Relaxed structures from a DFT study of gaseous SiH2FI; name: fluoroiodosilane

They can include metastable forms and fragments. An ion may have rearranged or come apart. Learned potentials proposed many of the starting structures.

The cation of SiH2FI (1 F, 2 H, 1 I and 1 Si atoms, charge +1, doublet), relaxed in ωB97X-D3(BJ):
5
pbc="F F F"
Si 0.316 -0.049 -0.101
H 0.555 -1.452 0.251
H 0.283 0.381 -1.502
F 1.018 0.971 0.859
I -2.172 0.149 0.493

The anion of SiH2FI (1 F, 2 H, 1 I and 1 Si atoms, charge -1, doublet), relaxed in ωB97X-D3(BJ):
5
pbc="F F F"
Si 0.225 0.19 0.182
H 0.465 -1.286 0.24
H 0.111 0.573 -1.26
F 1.78 0.748 0.508
I -2.582 -0.225 0.33
